Relaxed structures from a DFT study of an O vacancy holding one H in amorphous In-Sn-Zn oxide (In:Sn:Zn = 1:1:1)

They can include metastable forms and reference structures, such as a clean host or a free molecule. Learned potentials proposed many of the starting structures, and made any amorphous part.

A periodic cell (HIn20O89Sn20Zn20, charge +1), relaxed in r2SCAN:
150
Lattice="12.3666 0 0 0 12.3666 0 0 0 12.3666" pbc="T T T"
O 5.659 9.995 0.078
O 1.917 10.919 0.136
O 2.757 2.08 0.246
O 3.23 5.268 0.23
O 1.06 7.027 0.193
Zn 0.855 9.117 0.226
O 0.708 4.099 0.418
O 6.15 4.481 0.465
In 4.419 3.411 0.591
O 4.167 7.905 0.569
O 9.625 0.173 0.682
O 8.788 9.225 0.843
Zn 9.263 5.025 0.857
O 11.552 10.032 0.9
Sn 7.905 1.269 1.25
O 10.633 3.742 1.204
O 10.804 6.578 1.158
Zn 7.245 10.319 1.224
O 0.507 0.745 1.28
O 5.926 1.811 1.34
O 4.084 11.646 1.41
Sn 2.73 6.78 1.478
Zn 7.443 7.573 1.646
Sn 1.545 2.474 1.828
Sn 12.085 5.2 1.979
O 7.965 5.702 2.041
O 2.119 8.694 1.954
In 4.384 9.49 1.953
Sn 2.095 11.774 1.977
In 11.307 11.919 2.098
Zn 6.858 4.048 2.22
In 10.377 8.688 2.188
O 7.348 11.987 2.342
O 3.221 3.481 2.413
Zn 5.262 0.431 2.451
O 8.343 2.663 2.594
O 6.352 9.05 2.611
O 1.472 5.765 2.772
O 0.147 3.329 3.015
O 2.366 1.037 3.116
O 3.966 6.52 3.078
O 0.653 10.97 3.112
In 10.341 2.941 3.192
O 10.14 10.602 3.3
O 8.695 7.946 3.385
O 10.519 0.863 3.62
Zn 9.064 6.07 3.608
O 11.979 8.283 3.568
O 3.204 10.381 3.553
O 5.573 3.896 3.692
O 10.928 5.356 3.707
Sn 1.46 9.196 3.8
Sn 3.265 4.804 3.874
In 8.649 11.967 4.059
O 5.078 0.363 4.333
Sn 7.113 8.708 4.538
O 6.313 6.891 4.601
Zn 3.01 1.012 4.864
Zn 5.468 2.173 4.854
O 8.38 4.909 4.941
Zn 11.239 7.041 4.946
Zn 11.21 9.959 4.856
Zn 0.11 4.276 5.046
O 2.328 7.767 4.992
Zn 4.44 10.99 5.029
O 1.985 3.898 5.122
Sn 6.365 5.002 5.226
O 7.984 10.369 5.163
O 10.852 3.049 5.334
In 4.34 7.443 5.269
O 5.268 9.306 5.265
O 4.3 5.34 5.57
H 0.246 0.82 5.71
Sn 10.857 0.946 5.739
O 8.803 0.979 5.666
O 0.674 9.703 5.689
O 10.263 8.477 5.753
O 3.895 2.119 6.143
O 6.528 3.165 6.069
O 12.274 5.962 6.155
O 10.63 11.267 6.279
O 3.084 11.883 6.266
In 9.463 4.133 6.463
O 7.572 8.332 6.739
In 1.31 7.742 6.779
Sn 9.094 9.679 6.802
In 2.656 3.613 7.112
In 1.423 11.008 7.111
O 6.755 5.515 7.244
Zn 8.373 1.093 7.6
O 0.477 3.584 7.72
O 2.115 5.784 7.662
O 4.622 7.534 7.681
In 4.161 0.679 7.791
O 10.591 1.229 7.792
O 8.3 11.271 7.84
O 8.414 3.11 7.914
O 2.384 9.308 7.932
Sn 6.34 3.635 7.994
O 10.345 5.044 8.119
O 4.433 4.279 8.222
Sn 12.319 5.476 8.231
Sn 6.619 7.324 8.171
O 5.277 11.262 8.21
Zn 4.34 9.57 8.319
O 0.095 7.475 8.425
O 5.876 1.727 8.495
O 2.568 1.906 8.483
O 10.167 9.552 8.529
In 10.6 11.579 8.545
O 0.393 12.029 8.566
In 12.282 1.949 8.839
Sn 3.686 5.966 8.938
Sn 6.998 11.193 9.403
O 7.973 6.681 9.46
Zn 11.544 8.685 9.543
O 6.436 9.027 9.501
O 8.093 0.724 9.578
In 9.266 4.107 9.665
O 7.031 3.813 9.937
Zn 2.083 8.771 9.86
O 2.456 4.162 10.102
O 5.286 6.547 10.11
O 2.526 6.933 10.215
O 10.608 2.638 10.342
O 2.92 0.077 10.352
O 12.151 5.407 10.375
O 3.874 9.523 10.373
Sn 6.497 1.783 10.497
Sn 2.751 2.152 10.523
O 0.567 9.671 10.578
O 10.953 11.924 10.628
O 0.714 1.702 10.744
In 8.387 8.328 10.666
O 8.304 10.422 10.754
In 0.859 11.823 10.797
O 5.938 12.223 10.847
Zn 9.588 1.036 10.991
O 4.715 2.552 10.971
O 10.409 8.309 11.071
In 6.882 5.498 11.225
Sn 5.222 8.324 11.286
O 9.136 5.341 11.35
Sn 1.616 5.454 11.362
Zn 10.925 6.508 11.527
In 4.143 11.361 11.614
O 8.026 2.07 11.816
Zn 11.703 3.093 11.837
In 10.031 10.498 11.924
O 6.956 7.482 12.051

A periodic cell (HIn20O89Sn20Zn20, charge +1), relaxed in HSE06:
150
Lattice="12.3666 0 0 0 12.3666 0 0 0 12.3666" pbc="T T T"
O 1.074 7.036 0.146
O 5.632 9.975 0.088
O 1.884 10.938 0.142
O 3.207 5.277 0.231
Zn 0.845 9.126 0.226
O 2.738 2.092 0.254
O 0.695 4.099 0.421
In 4.387 3.437 0.544
O 6.117 4.492 0.464
O 4.148 7.882 0.609
O 9.64 0.183 0.678
O 8.796 9.249 0.775
Zn 9.255 5.027 0.865
O 11.533 10.038 0.893
O 10.784 6.572 1.137
O 10.634 3.744 1.225
Zn 7.239 10.276 1.247
O 0.495 0.787 1.316
Sn 7.922 1.253 1.263
O 5.966 1.876 1.427
O 4.068 11.665 1.39
Sn 2.678 6.76 1.494
Zn 7.305 7.458 1.725
Sn 1.548 2.506 1.838
In 4.35 9.505 1.93
Sn 2.081 11.82 1.948
Sn 12.058 5.207 1.963
O 2.106 8.682 1.961
O 7.932 5.622 2.075
In 11.305 11.92 2.091
Zn 6.812 3.955 2.217
In 10.339 8.701 2.163
O 7.363 11.979 2.337
Zn 5.247 0.449 2.444
O 3.224 3.509 2.386
O 8.375 2.64 2.598
O 6.314 9.032 2.614
O 1.403 5.794 2.742
O 0.157 3.345 3.031
O 2.392 1.059 3.101
O 3.929 6.475 3.089
O 0.668 10.996 3.087
In 10.365 2.93 3.193
O 8.661 7.939 3.328
O 10.124 10.61 3.271
O 3.206 10.378 3.535
O 10.523 0.859 3.619
Zn 9.047 6.055 3.608
O 11.957 8.33 3.552
O 10.914 5.374 3.692
O 5.539 3.931 3.764
Sn 1.442 9.225 3.783
Sn 3.442 4.711 3.915
In 8.662 11.965 4.06
O 5.084 0.372 4.336
Sn 7.126 8.714 4.531
O 6.347 6.895 4.55
Zn 11.194 9.951 4.839
Zn 3.024 0.999 4.864
Zn 5.503 2.152 4.933
Zn 11.263 7.051 4.931
Zn 0.186 4.307 4.983
O 8.392 4.965 5.021
O 2.331 7.828 4.982
Zn 4.439 10.981 5.014
O 2.074 3.918 5.134
In 4.335 7.461 5.097
O 7.986 10.366 5.148
O 5.28 9.291 5.241
O 10.866 3.052 5.325
Sn 6.396 5.051 5.293
O 4.358 5.42 5.607
H 0.231 0.826 5.705
O 8.803 0.985 5.657
Sn 10.853 0.952 5.726
O 10.211 8.471 5.702
O 0.669 9.716 5.675
O 6.531 3.211 6.105
O 12.299 5.959 6.141
O 3.899 2.115 6.158
O 10.601 11.285 6.232
O 3.093 11.877 6.268
In 9.505 4.122 6.474
In 1.342 7.731 6.766
O 7.572 8.353 6.752
Sn 9.1 9.687 6.788
In 1.44 10.989 7.097
In 2.662 3.6 7.158
O 6.749 5.549 7.306
Zn 8.38 1.102 7.597
O 2.136 5.783 7.658
O 4.661 7.564 7.74
In 4.175 0.677 7.788
O 10.602 1.226 7.782
O 0.502 3.581 7.751
O 8.298 11.252 7.836
O 8.422 3.136 7.923
O 2.388 9.3 7.927
Sn 6.344 3.66 8.028
O 10.376 5.028 8.126
Sn 12.342 5.478 8.222
Sn 6.649 7.373 8.209
O 5.278 11.27 8.222
O 4.434 4.301 8.253
O 0.115 7.469 8.395
Zn 4.344 9.571 8.36
O 10.243 9.578 8.445
O 5.87 1.752 8.494
O 2.606 1.886 8.499
In 10.629 11.581 8.509
O 0.407 12.019 8.532
In 12.264 1.956 8.849
Sn 3.735 6.036 8.878
Sn 7.006 11.175 9.395
O 7.958 6.736 9.527
Zn 11.533 8.668 9.518
O 6.415 9.044 9.543
O 8.074 0.717 9.558
In 9.279 4.108 9.668
Zn 2.068 8.738 9.85
O 7.033 3.799 9.954
O 2.406 4.088 10.142
O 5.276 6.545 10.159
O 2.538 6.896 10.18
O 2.913 0.059 10.376
O 10.605 2.638 10.352
O 12.169 5.426 10.352
O 3.853 9.499 10.406
Sn 6.488 1.757 10.483
Sn 2.733 2.121 10.536
O 0.566 9.664 10.564
O 10.951 11.922 10.591
O 0.702 1.651 10.727
O 8.336 10.421 10.712
In 8.357 8.337 10.806
In 0.863 11.794 10.756
O 5.944 12.198 10.833
Zn 9.571 1.026 10.969
O 4.708 2.488 10.991
O 10.399 8.301 11.039
In 6.874 5.491 11.228
Sn 1.624 5.444 11.344
Sn 5.186 8.295 11.319
O 9.118 5.316 11.353
Zn 10.93 6.51 11.509
In 4.153 11.348 11.601
O 7.989 2.009 11.819
Zn 11.713 3.059 11.854
In 10.046 10.522 11.899
O 6.912 7.457 12.113

A periodic cell (In20O90Sn20Zn20), relaxed in r2SCAN:
150
Lattice="12.3666 0 0 0 12.3666 0 0 0 12.3666" pbc="T T T"
O 2.66 2.212 0.149
Zn 0.851 9.166 0.148
O 5.581 9.982 0.083
O 2.004 10.924 0.138
O 3.12 5.296 0.17
O 1.04 7.125 0.15
O 0.533 4.17 0.366
In 4.315 3.525 0.524
O 9.703 0.148 0.645
O 5.909 4.84 0.562
O 4.297 7.777 0.598
O 8.891 9.216 0.687
O 11.605 10.041 0.879
Zn 9.121 5.189 0.987
O 0.565 0.723 1.241
Sn 7.95 1.049 1.241
O 10.757 6.58 1.198
Zn 7.254 9.983 1.226
Sn 2.686 6.798 1.433
O 4.126 11.813 1.377
O 6.059 2.034 1.542
O 10.351 3.865 1.59
Zn 6.053 6.716 1.73
Sn 1.52 2.476 1.813
O 2.258 8.717 1.943
In 4.397 9.525 1.922
Sn 2.157 11.826 1.992
Sn 11.99 5.171 2.056
O 7.184 11.778 2.136
In 11.335 11.878 2.143
Zn 6.677 3.825 2.188
O 7.703 5.5 2.244
In 10.337 8.705 2.178
O 3.198 3.514 2.337
Zn 5.329 0.461 2.449
O 6.287 8.774 2.545
O 1.479 5.796 2.735
O 4.165 6.387 2.812
O 8.477 1.792 3.005
O 0.168 3.36 2.993
O 2.44 1.099 3.144
O 0.735 10.973 3.097
O 10.13 10.601 3.246
In 10.375 2.75 3.299
O 8.851 7.91 3.549
O 12.04 8.307 3.508
O 3.284 10.476 3.497
Zn 9.009 6.018 3.622
O 5.467 3.899 3.747
O 11.119 0.863 3.754
Sn 3.34 4.828 3.808
O 10.971 5.47 3.841
Sn 1.51 9.203 3.762
In 7.979 12.312 4.225
O 5.758 0.302 4.37
Sn 7.193 8.699 4.441
O 6.318 6.894 4.658
Zn 5.349 2.165 4.827
Zn 11.194 10.011 4.765
O 8.374 4.79 4.946
Zn 11.215 7.13 4.915
O 2.463 7.787 4.925
O 2.011 3.931 5.017
Zn 4.547 11.095 4.954
Zn 2.304 1.185 5.072
Zn 0.131 4.367 5.06
O 8.046 10.411 5.073
O 5.367 9.375 5.175
Sn 6.371 4.996 5.254
O 10.955 3.033 5.38
In 4.432 7.542 5.495
O 4.28 5.4 5.558
O 0.714 9.689 5.616
O 8.91 1.055 5.741
Sn 10.981 0.878 5.751
O 10.394 8.565 5.845
O 3.8 2.095 5.991
O 6.423 3.164 6.101
O 12.353 6.082 6.146
O 0.678 0.823 6.157
O 3.235 11.867 6.191
O 10.772 11.281 6.313
In 9.523 4.077 6.461
In 1.329 7.81 6.707
O 7.638 8.39 6.744
Sn 9.141 9.774 6.772
In 1.435 11.122 6.919
In 2.791 3.77 6.971
O 6.796 5.553 7.268
In 4.26 0.7 7.644
O 0.629 3.683 7.592
O 2.213 5.878 7.609
Zn 8.541 1.129 7.683
O 4.706 7.606 7.691
O 10.751 1.252 7.802
O 2.413 9.374 7.832
O 8.302 11.342 7.793
O 8.437 3.152 7.946
Sn 6.393 3.665 8.021
O 10.389 5.08 8.079
O 4.482 4.312 8.209
Sn 0.002 5.514 8.169
Sn 6.711 7.388 8.194
O 5.332 11.296 8.212
In 0.46 1.719 8.27
Zn 4.335 9.644 8.306
O 2.692 1.963 8.388
O 5.87 1.768 8.521
O 0.205 7.504 8.453
O 10.199 9.648 8.521
In 10.75 11.622 8.576
O 0.544 11.9 8.622
Sn 3.683 5.963 8.98
Sn 7.055 11.189 9.396
O 8.004 6.72 9.537
Zn 11.534 8.695 9.491
O 6.437 9.046 9.537
O 8.135 0.745 9.616
In 9.294 4.238 9.685
Zn 2.036 8.817 9.728
O 7.053 3.822 9.986
O 2.512 4.263 10.067
O 5.284 6.549 10.082
O 2.529 7 10.214
O 12.128 5.376 10.326
O 3.842 9.549 10.345
O 2.932 0.162 10.377
O 0.749 1.82 10.424
Sn 2.791 2.22 10.444
Sn 6.527 1.769 10.498
O 10.421 2.75 10.488
O 0.57 9.709 10.556
O 11.035 11.992 10.65
O 8.362 10.42 10.717
In 0.897 11.866 10.808
In 8.405 8.313 10.921
O 5.968 12.217 10.853
Zn 9.646 1.103 11.035
O 4.752 2.576 11.013
O 10.466 8.264 11.022
In 6.872 5.531 11.205
Sn 5.193 8.338 11.237
Sn 1.554 5.536 11.32
Zn 11.978 3.175 11.367
O 9.09 5.403 11.458
Zn 10.918 6.5 11.581
In 4.144 11.387 11.594
O 7.953 2.041 11.918
In 10.103 10.553 11.896
O 6.851 7.461 12.105

A periodic cell (In20O90Sn20Zn20), relaxed in HSE06:
150
Lattice="12.3666 0 0 0 12.3666 0 0 0 12.3666" pbc="T T T"
O 2.598 2.3 0.143
O 1.062 7.174 0.142
Zn 0.823 9.177 0.124
O 5.561 9.972 0.097
O 3.083 5.333 0.165
O 1.992 10.903 0.152
O 0.465 4.278 0.305
In 4.255 3.603 0.476
O 5.894 4.836 0.529
O 9.719 0.137 0.649
O 4.297 7.769 0.605
O 8.89 9.223 0.682
O 11.582 10.044 0.87
Zn 9.126 5.169 0.967
O 10.75 6.572 1.187
Zn 7.247 9.978 1.231
O 0.604 0.704 1.278
Sn 7.977 1.035 1.258
Sn 2.668 6.807 1.443
O 4.118 11.827 1.365
O 6.136 2.02 1.585
O 10.346 3.862 1.623
Zn 6.055 6.721 1.709
Sn 1.568 2.428 1.87
In 4.398 9.505 1.931
Sn 11.985 5.17 2.031
O 2.297 8.704 1.996
Sn 2.173 11.791 2.001
O 7.198 11.77 2.135
Zn 6.635 3.837 2.172
O 7.699 5.487 2.22
In 10.329 8.713 2.181
In 11.355 11.86 2.152
O 3.227 3.504 2.34
Zn 5.353 0.449 2.433
O 6.284 8.769 2.552
O 1.458 5.793 2.708
O 4.153 6.364 2.796
O 0.19 3.353 2.945
O 8.563 1.71 3.017
O 0.753 10.948 3.093
O 2.466 1.066 3.162
O 10.151 10.595 3.242
In 10.426 2.708 3.287
O 8.845 7.901 3.539
O 12.044 8.325 3.516
O 3.301 10.486 3.489
Zn 9.006 5.998 3.605
O 11.194 0.849 3.769
O 5.472 3.917 3.771
Sn 3.382 4.819 3.809
O 10.992 5.478 3.827
Sn 1.515 9.197 3.78
In 7.977 12.305 4.235
O 5.772 0.311 4.37
Sn 7.199 8.692 4.435
O 6.324 6.901 4.679
Zn 5.357 2.17 4.847
Zn 11.196 10.003 4.776
Zn 11.222 7.143 4.917
O 2.028 3.97 5.006
Zn 0.138 4.405 5.022
O 8.368 4.821 4.981
O 2.485 7.815 4.953
Zn 4.561 11.095 4.954
Zn 2.318 1.151 5.094
O 8.053 10.399 5.057
O 5.381 9.37 5.165
Sn 6.374 5.011 5.279
O 10.958 3.029 5.365
In 4.447 7.551 5.519
O 4.294 5.418 5.554
O 0.73 9.69 5.628
O 8.929 1.039 5.74
Sn 10.991 0.871 5.752
O 10.367 8.571 5.843
O 3.793 2.106 6.003
O 6.418 3.184 6.118
O 12.364 6.09 6.146
O 0.681 0.816 6.17
O 3.244 11.874 6.199
O 10.766 11.287 6.312
In 9.52 4.046 6.45
In 1.353 7.805 6.722
O 7.637 8.402 6.758
Sn 9.132 9.783 6.772
In 1.46 11.109 6.926
In 2.79 3.787 6.962
O 6.776 5.559 7.292
In 4.263 0.715 7.647
O 0.657 3.691 7.609
O 2.223 5.882 7.62
Zn 8.544 1.111 7.679
O 4.717 7.613 7.696
O 10.773 1.241 7.798
O 2.424 9.376 7.837
O 8.262 11.327 7.778
O 8.426 3.151 7.941
Sn 6.384 3.672 8.034
O 10.394 5.039 8.066
O 4.473 4.317 8.206
Sn 12.359 5.517 8.152
Sn 6.703 7.404 8.191
O 5.316 11.316 8.221
In 0.48 1.719 8.253
Zn 4.351 9.641 8.337
O 2.703 1.955 8.407
O 0.189 7.503 8.423
O 5.847 1.79 8.538
O 10.201 9.677 8.504
In 10.797 11.619 8.562
O 0.57 11.902 8.614
Sn 3.666 5.937 9.009
Sn 7.043 11.191 9.389
O 7.97 6.752 9.546
Zn 11.514 8.686 9.473
O 6.403 9.058 9.534
O 8.103 0.736 9.601
In 9.293 4.206 9.671
Zn 2.035 8.821 9.728
O 7.04 3.814 9.989
O 2.527 4.278 10.102
O 5.251 6.551 10.104
O 2.505 6.998 10.198
O 12.13 5.407 10.278
O 2.903 0.175 10.444
O 0.743 1.83 10.398
Sn 2.773 2.225 10.45
O 3.835 9.546 10.369
Sn 6.507 1.755 10.504
O 10.404 2.747 10.508
O 0.559 9.72 10.531
O 11.036 11.979 10.638
O 8.35 10.42 10.706
In 0.895 11.853 10.802
O 5.946 12.206 10.833
In 8.39 8.331 10.923
Zn 9.63 1.09 11.017
O 4.732 2.543 11.044
O 10.44 8.252 10.998
In 6.869 5.542 11.182
Sn 5.181 8.335 11.248
Zn 11.987 3.183 11.341
Sn 1.52 5.569 11.317
O 9.071 5.376 11.431
Zn 10.883 6.49 11.564
In 4.14 11.38 11.602
O 7.936 1.975 11.911
In 10.084 10.567 11.898
O 6.844 7.465 12.09

A periodic cell (In20O90Sn20Zn20), relaxed in r2SCAN:
150
Lattice="12.3666 0 0 0 12.3666 0 0 0 12.3666" pbc="T T T"
O 5.621 9.997 0.07
O 2.681 2.128 0.167
O 3.206 5.297 0.209
O 1.016 7.051 0.154
Zn 0.84 9.143 0.221
O 1.929 10.941 0.162
O 0.626 4.099 0.362
In 4.381 3.409 0.547
O 6.112 4.484 0.466
O 4.098 7.929 0.552
O 9.619 0.186 0.678
O 8.773 9.207 0.746
Zn 9.19 5.069 0.862
O 11.529 10.036 0.903
Sn 7.865 1.22 1.242
O 10.755 6.611 1.167
Zn 7.231 10.251 1.208
O 0.505 0.733 1.255
O 5.897 1.867 1.422
O 10.514 3.845 1.392
O 4.094 11.704 1.41
Sn 2.668 6.789 1.476
Zn 7.254 7.436 1.728
Sn 1.496 2.484 1.786
O 2.074 8.701 1.946
In 4.351 9.514 1.93
Sn 12.007 5.182 1.984
Sn 2.104 11.809 2.014
O 7.876 5.619 2.116
In 10.312 8.677 2.149
In 11.288 11.913 2.091
Zn 6.811 3.908 2.21
O 3.18 3.502 2.322
O 7.338 11.922 2.275
Zn 5.261 0.431 2.51
O 6.308 9.011 2.597
O 8.298 2.519 2.68
O 1.406 5.772 2.72
O 0.132 3.322 3.008
O 2.385 1.088 3.137
O 3.939 6.522 3.052
O 0.633 11.005 3.129
In 10.308 2.898 3.231
O 10.045 10.628 3.252
O 8.635 7.92 3.351
O 11.93 8.327 3.532
O 3.18 10.416 3.51
Zn 9.051 6.046 3.619
O 10.614 0.843 3.671
O 5.48 3.917 3.69
Sn 3.357 4.761 3.819
O 10.935 5.419 3.775
Sn 1.424 9.208 3.783
In 8.544 12.02 4.072
O 5.501 0.261 4.374
Sn 7.091 8.72 4.544
O 6.294 6.891 4.616
Zn 5.354 2.109 4.829
Zn 11.144 9.97 4.781
O 8.365 4.854 4.942
Zn 11.244 7.072 4.932
O 2.004 3.899 5.024
Zn 0.132 4.327 5.019
O 2.317 7.798 4.975
Zn 4.459 11.081 4.961
Zn 2.293 1.172 5.074
Sn 6.351 4.995 5.228
O 5.239 9.328 5.214
O 7.991 10.368 5.162
O 10.902 3.029 5.337
In 4.316 7.46 5.28
O 4.276 5.346 5.578
O 0.612 9.673 5.647
Sn 10.908 0.921 5.739
O 8.828 1.006 5.667
O 10.218 8.484 5.713
O 3.772 2.091 6.005
O 0.585 0.82 6.09
O 6.41 3.16 6.055
O 12.3 6.009 6.148
O 10.672 11.285 6.24
O 3.127 11.852 6.214
In 9.503 4.107 6.451
In 1.29 7.799 6.774
O 7.563 8.366 6.756
Sn 9.112 9.7 6.802
In 1.338 11.113 6.934
In 2.748 3.732 6.998
O 6.758 5.537 7.242
In 4.211 0.674 7.627
Zn 8.41 1.106 7.596
O 0.584 3.64 7.598
O 2.15 5.845 7.623
O 4.622 7.565 7.677
O 10.679 1.248 7.78
O 8.319 11.282 7.83
O 8.402 3.125 7.886
O 2.333 9.377 7.881
Sn 6.35 3.651 7.979
O 10.361 5.05 8.096
O 4.445 4.305 8.215
Sn 12.342 5.467 8.198
Sn 6.614 7.354 8.185
O 5.299 11.262 8.172
In 0.388 1.696 8.295
Zn 4.272 9.626 8.262
O 2.629 1.917 8.392
O 0.106 7.462 8.449
O 5.848 1.741 8.458
O 10.251 9.607 8.476
In 10.615 11.634 8.579
O 0.432 11.889 8.621
Sn 3.672 5.989 8.94
Sn 6.997 11.177 9.385
O 7.944 6.704 9.493
Zn 11.548 8.698 9.542
O 6.422 9.027 9.541
O 8.083 0.726 9.558
In 9.248 4.163 9.661
Zn 2.048 8.826 9.8
O 7.021 3.812 9.925
O 2.484 4.216 10.072
O 5.258 6.554 10.114
O 2.507 6.981 10.198
O 3.846 9.558 10.342
O 2.881 0.112 10.371
O 0.706 1.779 10.45
O 12.144 5.348 10.358
Sn 6.482 1.763 10.454
Sn 2.75 2.179 10.454
O 10.421 2.711 10.465
O 0.554 9.679 10.615
O 8.328 10.415 10.705
O 10.962 11.956 10.66
In 8.356 8.307 10.801
In 0.84 11.852 10.812
O 5.92 12.209 10.821
O 4.705 2.542 10.945
Zn 9.598 1.088 11.039
O 10.405 8.294 11.043
In 6.84 5.493 11.22
Sn 1.613 5.494 11.346
Sn 5.166 8.338 11.271
Zn 11.941 3.176 11.397
O 9.089 5.411 11.368
Zn 10.927 6.51 11.54
In 4.113 11.383 11.61
O 7.933 2.035 11.832
In 10.032 10.524 11.907
O 6.868 7.457 12.107

A periodic cell (HIn20O89Sn20Zn20, net moment 1 μB), relaxed in r2SCAN:
150
Lattice="12.3666 0 0 0 12.3666 0 0 0 12.3666" pbc="T T T"
O 5.638 9.936 0.041
O 3.041 5.138 0.13
Zn 0.94 9.358 0.147
Zn 0.549 2.419 0.184
O 2.617 1.846 0.331
O 0.35 4.315 0.277
O 4.191 7.82 0.378
O 9.614 0.124 0.592
O 8.925 9.151 0.709
In 4.115 3.344 0.789
O 5.709 4.688 0.769
O 11.617 10.101 0.816
Zn 9.16 5.286 0.92
Sn 7.825 0.936 1.228
O 10.787 6.641 1.175
Sn 2.669 6.816 1.187
Zn 7.272 9.918 1.224
O 0.339 0.938 1.382
O 4.07 11.603 1.401
O 5.923 1.874 1.539
Sn 2.139 12.352 1.578
O 10.27 3.921 1.656
O 2.192 8.779 1.703
In 4.399 9.441 1.857
Sn 11.952 5.148 1.996
Zn 6.734 3.696 2.184
O 7.713 5.477 2.204
Zn 6.087 6.644 2.158
In 10.407 8.722 2.156
O 7.144 11.69 2.209
In 11.389 11.868 2.151
Zn 5.15 0.396 2.554
O 1.402 5.977 2.605
O 6.331 8.743 2.58
O 3.135 3.776 2.707
O 4.101 6.603 2.7
O 1.067 11.16 2.884
O 8.374 1.773 2.968
O 0.037 3.453 3.096
O 3.002 0.913 3.227
In 10.262 2.715 3.282
O 10.277 10.568 3.251
O 12.135 8.417 3.466
Sn 1.778 2.614 3.564
Zn 8.986 5.954 3.592
O 8.997 7.882 3.628
Sn 1.598 9.307 3.579
O 11.043 0.868 3.8
O 5.683 3.752 3.759
O 10.964 5.601 3.797
O 3.559 9.86 3.775
Sn 2.959 5.453 3.933
In 7.872 0.014 4.293
O 5.707 0.273 4.47
O 6.351 6.868 4.486
Sn 7.323 8.687 4.463
Zn 11.108 7.263 4.818
O 2.453 7.46 4.761
Zn 11.328 10.085 4.791
Zn 5.214 2.189 4.875
O 8.335 4.785 4.963
O 8.166 10.444 5.032
Zn 4.654 11.008 5.014
O 1.81 4.141 5.07
Zn 12.199 4.522 5.087
Sn 6.314 4.957 5.227
Zn 2.342 0.738 5.277
In 4.489 7.706 5.332
O 10.835 3.075 5.393
O 5.625 9.401 5.416
O 4.291 5.527 5.459
O 0.916 9.678 5.513
H 0.623 0.771 5.787
Sn 10.918 0.964 5.797
O 8.856 1.111 5.808
O 10.569 8.685 5.91
O 3.603 2.067 5.98
O 12.222 6.175 6.144
O 6.289 3.157 6.193
O 10.825 11.367 6.296
O 3.269 11.732 6.306
In 9.377 4.065 6.526
In 1.351 7.716 6.547
O 7.814 8.303 6.633
Sn 9.188 9.816 6.756
In 2.578 3.615 7.143
In 1.574 10.812 7.102
O 6.731 5.539 7.253
O 2.183 5.832 7.505
O 4.818 7.591 7.54
O 0.445 3.74 7.711
Zn 8.456 1.174 7.757
O 10.765 1.34 7.833
O 2.595 9.12 7.785
O 8.329 11.376 7.797
In 4.193 0.63 7.862
O 8.343 3.185 8.05
Sn 6.289 3.68 8.09
O 10.337 5.075 8.073
Sn 6.849 7.382 8.141
Sn 12.273 5.666 8.16
O 5.404 11.311 8.239
O 4.353 4.296 8.258
Zn 4.502 9.6 8.322
O 2.653 1.909 8.43
O 0.29 7.643 8.359
O 10.205 9.704 8.505
In 10.748 11.682 8.526
O 0.516 11.789 8.473
O 5.814 1.774 8.619
Sn 3.815 6.15 8.662
In 12.057 2.473 9.154
O 8.266 6.79 9.342
Zn 11.55 8.757 9.417
O 6.369 9.045 9.364
Sn 7.115 11.179 9.44
O 8.125 0.742 9.686
Zn 2.071 8.585 9.711
In 9.209 4.449 9.759
O 5.396 6.545 9.938
O 6.925 3.844 10.05
O 3.119 0.03 10.122
O 2.051 3.841 10.094
O 2.613 6.758 10.104
O 12.095 5.624 10.211
O 3.84 9.483 10.302
O 10.435 2.852 10.376
Sn 2.816 2.031 10.471
O 0.679 9.617 10.506
In 0.916 11.749 10.54
Sn 6.485 1.786 10.576
O 10.998 12.001 10.587
O 0.759 1.536 10.705
O 8.304 10.214 10.723
O 6.017 12.204 10.934
In 8.535 8.033 11.028
O 10.558 8.374 11.016
Zn 9.658 1.219 11.096
Sn 5.278 8.332 11.14
O 4.677 2.548 11.154
Sn 1.498 5.343 11.209
In 6.569 5.392 11.423
O 8.739 5.493 11.49
In 4.183 11.308 11.549
Zn 11.47 6.879 11.719
In 10.052 10.552 11.84
O 7.914 2.095 11.991
O 6.819 7.405 12.058
O 1.047 7.112 12.277
O 1.967 11.179 12.296
